Relaxed structures: Fm-3m Co2FeGa(110) on I-42d ZnSiAs2(110)

2 cells of Co2FeGa(110) on 1 of ZnSiAs2(110), with [1-12] along [1-11]; the film is strained by −1.1% and −3.6% in the plane and +2.6% along its normal. The learned potential PET-MAD placed the film on the substrate, for up to three pairs of terminations. DFT then relaxed up to 6 Å on each side of the interface, with the rest of the substrate held and the rest of the film rigid, and the same atoms of each slab alone.

The interface (24 As, 24 Co, 12 Fe, 12 Ga, 12 Si and 12 Zn atoms), relaxed in r2SCAN+rVV10:
96
Lattice="6.734 0 0 -2.0907 6.4012 0 0 0 48" pbc="T T F"
As 1.37 3.942 6.82
As 5.725 0.596 7.124
Zn -0.705 3.013 7.619
Si 1.563 6.024 7.641
As 2.271 0.794 9.115
Zn 2.264 3.272 9.063
Si -2.055 6.389 9.151
As 4.592 4.024 9.257
As 5.685 0.818 11.109
Zn 3.385 0.008 11.173
Si 5.686 3.183 11.17
As 1.19 3.961 11.186
Zn 0 0 13.133
Si 2.322 3.201 13.133
As 4.556 3.96 13.083
As 2.293 0.841 13.183
Si 3.367 0 15.11
Zn -1.045 3.201 15.11
As 1.248 4.041 15.06
As 5.602 0.76 15.16
As 2.235 0.76 17.037
Si 0 0 17.087
Zn 2.322 3.201 17.087
As 4.615 4.041 17.137
As 5.66 0.841 19.014
Zn 3.367 0 19.064
Si -1.045 3.201 19.064
As 1.189 3.96 19.114
Zn 0 0 21.041
Si 2.322 3.201 21.041
As 4.556 3.96 20.991
As 2.293 0.841 21.091
Si 3.367 0 23.018
Zn -1.045 3.201 23.018
As 1.248 4.041 22.968
As 5.602 0.76 23.068
As 2.227 0.774 24.93
Zn 2.335 3.212 24.994
Si -2.089 6.4 24.992
As 4.629 4.044 25.069
As 5.647 0.87 26.908
Zn 1.291 6.367 26.892
Si -1 3.234 26.999
As 1.237 3.953 27.045
Zn 6.705 0.038 28.879
As 2.437 0.673 29.039
Si 2.265 3.059 28.978
As 4.607 3.926 29.011
Co 1.359 1.989 30.88
Co 3.554 0.355 31.05
Ga 5.791 1.204 30.979
Co -0.917 3.57 31.024
Ga 1.332 4.391 30.958
Co 3.637 5.198 31.002
Fe -0.812 5.943 31.037
Fe 3.621 2.746 31.081
Co 0.171 0.376 33.018
Ga 2.425 1.179 33.026
Co 4.701 1.963 33.042
Fe 0.238 2.771 33.019
Co 2.49 3.578 33.012
Ga 4.755 4.377 33.047
Co 0.286 5.17 33.026
Fe 2.559 5.966 33.05
Co 3.539 0.378 35.063
Ga 5.809 1.172 35.081
Co 1.34 1.977 35.057
Fe 3.598 2.777 35.077
Co -0.868 3.574 35.058
Ga 1.395 4.377 35.074
Co 3.662 5.174 35.071
Fe -0.811 5.978 35.072
Co 0.175 0.379 37.103
Ga 2.438 1.179 37.103
Co 4.702 1.979 37.103
Fe 0.232 2.779 37.103
Co 2.496 3.58 37.103
Ga 4.76 4.38 37.103
Co 0.29 5.18 37.103
Fe 2.554 5.98 37.103
Co 3.542 0.379 39.153
Ga 5.805 1.179 39.153
Co 1.335 1.979 39.153
Fe 3.599 2.779 39.153
Co -0.871 3.58 39.153
Ga 1.393 4.38 39.153
Co 3.657 5.18 39.153
Fe -0.813 5.98 39.153
Co 0.175 0.379 41.202
Ga 2.438 1.179 41.202
Co 4.702 1.979 41.202
Fe 0.232 2.779 41.202
Co 2.496 3.58 41.202
Ga 4.76 4.38 41.202
Co 0.29 5.18 41.202
Fe 2.554 5.98 41.202

The strained slab of Fm-3m Co2FeGa(110) alone (24 Co, 12 Fe and 12 Ga atoms), relaxed in r2SCAN+rVV10:
48
Lattice="6.734 0 0 -2.0907 6.4012 0 0 0 24" pbc="T T F"
Ga 5.743 1.295 6.765
Ga 1.331 4.496 6.765
Co 3.492 0.485 6.963
Co 1.26 2.105 6.964
Fe 3.537 2.895 6.966
Co -0.92 3.686 6.963
Co 3.581 5.305 6.964
Fe -0.875 6.096 6.966
Co 0.101 0.503 8.916
Co 4.65 2.087 8.916
Co 2.423 3.703 8.916
Co 0.238 5.288 8.916
Ga 2.376 1.295 8.987
Fe 0.17 2.895 8.979
Ga 4.698 4.496 8.987
Fe 2.491 6.096 8.979
Co 3.479 0.496 11.003
Ga 5.743 1.296 10.983
Co 1.274 2.095 11.003
Fe 3.537 2.896 10.983
Co -0.933 3.697 11.003
Ga 1.331 4.496 10.983
Co 3.596 5.296 11.003
Fe -0.875 6.097 10.983
Co 0.113 0.496 13.025
Ga 2.377 1.296 13.025
Co 4.641 2.096 13.025
Fe 0.17 2.896 13.025
Co 2.434 3.696 13.025
Ga 4.698 4.497 13.025
Co 0.228 5.297 13.025
Fe 2.492 6.097 13.025
Co 3.48 0.496 15.075
Ga 5.744 1.296 15.075
Co 1.274 2.096 15.075
Fe 3.538 2.896 15.075
Co -0.933 3.696 15.075
Ga 1.331 4.497 15.075
Co 3.595 5.297 15.075
Fe -0.875 6.097 15.075
Co 0.113 0.496 17.125
Ga 2.377 1.296 17.125
Co 4.641 2.096 17.125
Fe 0.17 2.896 17.125
Co 2.434 3.696 17.125
Ga 4.698 4.497 17.125
Co 0.228 5.297 17.125
Fe 2.492 6.097 17.125
